Relaxed surfaces of Sr2CuZn2P3 (P63/mmc)

Miller indices refer to the conventional cell with roughly a = 4.1 Å, c = 22.8 Å. A slab's termination, or an adsorbate's site, needn't be the most stable one. Unless it was free, the lattice is the bulk crystal's, which may come from another functional.

A (0001) slab (2 Cu, 6 P, 4 Sr and 4 Zn atoms), relaxed in r2SCAN:
16
Lattice="4.0917 0 0 -2.0459 3.5435 0 0 0 36.239" pbc="T T F"
Zn 2.046 1.181 7.909
P 0 2.362 8.255
Sr 0 0 10.329
P 2.046 1.181 12.45
Cu 0 2.362 12.454
Sr 0 0 14.574
P 0 2.362 16.53
Zn 2.046 1.181 17.202
Zn 0 2.362 19.037
P 2.046 1.181 19.709
Sr 0 0 21.665
Cu 2.046 1.181 23.785
P 0 2.362 23.789
Sr 0 0 25.91
P 2.046 1.181 27.984
Zn 0 2.362 28.33
